Relaxed surfaces of WHf7C8 (Fm-3m)

Miller indices refer to the conventional cell with roughly a = 9.2 Å. A slab's termination, or an adsorbate's site, needn't be the most stable one. Unless it was free, the lattice is the bulk crystal's, which may come from another functional.

A (100) slab (16 C, 14 Hf and 2 W atoms), relaxed in RPBE with the first 16 atoms held:
32
Lattice="6.5509 0 0 0 6.5509 0 0 0 22.0055" pbc="T T F"
C 0 0 9.759
C 3.275 0 9.816
Hf 1.638 1.638 9.816
Hf 4.913 1.638 9.816
C 0 3.275 9.816
Hf 1.638 4.913 9.816
Hf 4.913 4.913 9.816
C 3.275 3.275 9.873
Hf 0 0 12.132
Hf 3.275 0 12.132
C 1.678 1.678 12.132
C 4.873 1.678 12.132
Hf 0 3.275 12.132
W 3.275 3.275 12.132
C 1.678 4.873 12.132
C 4.873 4.873 12.132
C 1.579 1.579 7.467
C 4.972 1.579 7.467
C 1.579 4.972 7.467
C 4.972 4.972 7.467
Hf 3.275 0 7.553
Hf 0 3.275 7.553
Hf 3.275 3.275 7.605
W 0 0 7.728
Hf 1.64 1.64 14.369
Hf 4.911 1.64 14.369
C 3.275 3.275 14.418
Hf 1.64 4.911 14.369
Hf 4.911 4.911 14.369
C 0 0 14.492
C 3.275 0 14.459
C 0 3.275 14.459

A (100) slab (16 C, 14 Hf and 2 W atoms), relaxed in RPBE with the first 16 atoms held:
32
Lattice="6.5509 0 0 0 6.5509 0 0 0 22.0055" pbc="T T F"
C 1.579 1.579 6.217
C 4.972 1.579 6.217
C 1.579 4.972 6.217
C 4.972 4.972 6.217
Hf 3.275 0 6.303
Hf 0 3.275 6.303
Hf 3.275 3.275 6.355
W 0 0 6.478
C 0 0 8.509
C 3.275 0 8.566
Hf 1.638 1.638 8.566
Hf 4.913 1.638 8.566
C 0 3.275 8.566
C 3.275 3.275 8.623
Hf 1.638 4.913 8.566
Hf 4.913 4.913 8.566
W 3.275 3.275 10.793
Hf 0 0 10.856
Hf 3.275 0 10.865
C 1.676 1.676 10.882
C 4.875 1.676 10.882
Hf 0 3.275 10.865
C 1.676 4.875 10.882
C 4.875 4.875 10.882
Hf 1.643 1.643 13.113
Hf 4.907 1.643 13.113
Hf 1.643 4.907 13.113
Hf 4.907 4.907 13.113
C 0 0 13.228
C 3.275 0 13.188
C 0 3.275 13.188
C 3.275 3.275 13.197

A (100) slab (16 C, 14 Hf and 2 W atoms), relaxed in RPBE with the first 16 atoms held:
32
Lattice="6.5509 0 0 0 6.5509 0 0 0 22.0055" pbc="T T F"
C 0 0 6.264
C 3.275 0 6.297
C 0 3.275 6.297
C 3.275 3.275 6.337
Hf 1.64 1.64 6.386
Hf 4.911 1.64 6.386
Hf 1.64 4.911 6.386
Hf 4.911 4.911 6.386
Hf 0 0 8.623
Hf 3.275 0 8.623
C 1.678 1.678 8.623
C 4.873 1.678 8.623
Hf 0 3.275 8.623
W 3.275 3.275 8.623
C 1.678 4.873 8.623
C 4.873 4.873 8.623
Hf 1.656 1.656 10.903
Hf 4.895 1.656 10.903
C 3.275 3.275 10.925
Hf 1.656 4.895 10.903
Hf 4.895 4.895 10.903
C 0 0 10.999
C 3.275 0 10.961
C 0 3.275 10.961
W 0 0 13.008
Hf 3.275 0 13.193
Hf 0 3.275 13.193
Hf 3.275 3.275 13.165
C 1.578 1.578 13.276
C 4.973 1.578 13.276
C 1.578 4.973 13.276
C 4.973 4.973 13.276

A (100) slab with H added as an adsorbate (16 C, 1 H, 14 Hf and 2 W atoms), relaxed in RPBE with the first 16 atoms held:
33
Lattice="6.5509 0 0 0 6.5509 0 0 0 22.0055" pbc="T T F"
C 1.579 1.579 6.217
C 4.972 1.579 6.217
C 1.579 4.972 6.217
C 4.972 4.972 6.217
Hf 3.275 0 6.303
Hf 0 3.275 6.303
Hf 3.275 3.275 6.355
W 0 0 6.478
C 0 0 8.509
C 3.275 0 8.566
Hf 1.638 1.638 8.566
Hf 4.913 1.638 8.566
C 0 3.275 8.566
C 3.275 3.275 8.623
Hf 1.638 4.913 8.566
Hf 4.913 4.913 8.566
W 3.275 3.275 10.786
Hf 0 0 10.85
Hf 3.275 0.001 10.851
C 1.667 1.667 10.885
C 4.884 1.667 10.885
Hf 0 3.276 10.851
C 1.667 4.884 10.884
C 4.884 4.884 10.884
Hf 1.674 1.676 13.09
Hf 4.876 1.676 13.09
Hf 1.675 4.877 13.089
Hf 4.876 4.877 13.089
C 3.275 0.001 13.191
C 0 3.277 13.191
C 3.275 3.276 13.233
C 0 0.001 13.286
H 0 6.541 14.412

A (100) slab with H added as an adsorbate (16 C, 1 H, 14 Hf and 2 W atoms), relaxed in RPBE with the first 16 atoms held:
33
Lattice="6.5509 0 0 0 6.5509 0 0 0 22.0055" pbc="T T F"
C 0 0 6.264
C 3.275 0 6.297
C 0 3.275 6.297
C 3.275 3.275 6.337
Hf 1.64 1.64 6.386
Hf 4.911 1.64 6.386
Hf 1.64 4.911 6.386
Hf 4.911 4.911 6.386
Hf 0 0 8.623
Hf 3.275 0 8.623
C 1.678 1.678 8.623
C 4.873 1.678 8.623
Hf 0 3.275 8.623
W 3.275 3.275 8.623
C 1.678 4.873 8.623
C 4.873 4.873 8.623
Hf 1.649 1.649 10.918
Hf 4.893 1.656 10.898
C 3.269 3.268 10.923
Hf 1.656 4.892 10.898
Hf 4.897 4.895 10.882
C 3.266 0.002 10.967
C 0.003 3.266 10.967
C 6.545 6.544 10.992
W 6.473 6.473 12.998
Hf 3.313 3.313 13.14
Hf 6.536 3.289 13.165
Hf 3.29 6.534 13.165
C 1.598 1.597 13.339
C 4.973 1.552 13.279
C 1.556 4.972 13.278
C 4.963 4.962 13.269
H 1.694 1.704 14.458
